Relaxed surfaces of Ta4AlC3 (P63/mmc)

Miller indices refer to the conventional cell with roughly a = 3.1 Å, c = 24.1 Å. A slab's termination, or an adsorbate's site, needn't be the most stable one. Unless it was free, the lattice is the bulk crystal's, which may come from another functional.

A (0001) slab (2 Al, 6 C and 8 Ta atoms), relaxed in r2SCAN with the first 11 atoms held:
16
Lattice="3.1252 0 0 -1.5626 2.7065 0 0 0 36.8291" pbc="T T F"
C 0 1.804 10.884
Ta 1.563 0.902 12.156
C 0 0 13.492
Ta 0 1.804 14.827
C 1.563 0.902 16.099
Ta 0 0 17.296
Al 0 1.804 19.534
Ta 0 0 21.772
C 1.563 0.902 22.968
Ta 0 1.804 24.24
C 0 0 25.575
Al 1.563 0.902 7.439
Ta 0 0 9.688
Ta 1.563 0.902 26.913
C 0 1.804 28.209
Ta 0 0 29.363

A (0001) slab with O added as an adsorbate (6 Al, 18 C, 1 O and 24 Ta atoms), relaxed in r2SCAN with the first 39 atoms held:
49
Lattice="0 5.413 0 -4.6878 2.7065 0 0 0 36.8291" pbc="T T F"
Al -1.563 0.902 6.189
Al -3.125 3.609 6.189
Al 0 3.609 6.189
Ta 0 0 8.438
Ta -1.563 2.707 8.438
Ta -3.125 5.413 8.438
C -3.125 1.804 9.634
C 0 1.804 9.634
C -1.563 4.511 9.634
Ta -1.563 0.902 10.906
Ta -3.125 3.609 10.906
Ta 0 3.609 10.906
C 0 0 12.242
C -1.563 2.707 12.242
C -3.125 5.413 12.242
Ta -3.125 1.804 13.577
Ta 0 1.804 13.577
Ta -1.563 4.511 13.577
C -1.563 0.902 14.849
C -3.125 3.609 14.849
C 0 3.609 14.849
Ta 0 0 16.046
Ta -1.563 2.707 16.046
Ta -3.125 5.413 16.046
Al -3.125 1.804 18.284
Al 0 1.804 18.284
Al -1.563 4.511 18.284
Ta 0 0 20.522
Ta -1.563 2.707 20.522
Ta -3.125 5.413 20.522
C -1.563 0.902 21.718
C -3.125 3.609 21.718
C 0 3.609 21.718
Ta -3.125 1.804 22.99
Ta 0 1.804 22.99
Ta -1.563 4.511 22.99
C 0 0 24.325
C -1.563 2.707 24.325
C -3.125 5.413 24.325
Ta 0 3.609 25.647
Ta -1.563 0.902 25.685
Ta -3.125 3.609 25.685
C 0 1.816 26.946
C -1.553 4.505 26.945
C -3.136 7.212 26.946
Ta -1.515 2.736 28.131
Ta -3.175 5.442 28.132
Ta -0.001 5.357 28.131
O -4.687 6.314 29.273

A (0001) slab with O added as an adsorbate (6 Al, 18 C, 1 O and 24 Ta atoms), relaxed in r2SCAN with the first 39 atoms held:
49
Lattice="0 5.413 0 -4.6878 2.7065 0 0 0 36.8291" pbc="T T F"
Al -1.563 0.902 6.189
Al -3.125 3.609 6.189
Al 0 3.609 6.189
Ta 0 0 8.438
Ta -1.563 2.707 8.438
Ta -3.125 5.413 8.438
C -3.125 1.804 9.634
C 0 1.804 9.634
C -1.563 4.511 9.634
Ta -1.563 0.902 10.906
Ta -3.125 3.609 10.906
Ta 0 3.609 10.906
C 0 0 12.242
C -1.563 2.707 12.242
C -3.125 5.413 12.242
Ta -3.125 1.804 13.577
Ta 0 1.804 13.577
Ta -1.563 4.511 13.577
C -1.563 0.902 14.849
C -3.125 3.609 14.849
C 0 3.609 14.849
Ta 0 0 16.046
Ta -1.563 2.707 16.046
Ta -3.125 5.413 16.046
Al -3.125 1.804 18.284
Al 0 1.804 18.284
Al -1.563 4.511 18.284
Ta 0 0 20.522
Ta -1.563 2.707 20.522
Ta -3.125 5.413 20.522
C -1.563 0.902 21.718
C -3.125 3.609 21.718
C 0 3.609 21.718
Ta -3.125 1.804 22.99
Ta 0 1.804 22.99
Ta -1.563 4.511 22.99
C 0 0 24.325
C -1.563 2.707 24.325
C -3.125 5.413 24.325
Ta -1.546 0.892 25.67
Ta -3.125 3.628 25.67
Ta -0.017 3.599 25.67
C -3.125 1.804 26.83
C 0 1.804 26.991
C -1.563 4.511 26.991
Ta -4.615 2.665 28.14
Ta -1.635 2.665 28.14
Ta -3.125 5.497 28.14
O -3.125 1.804 29.333
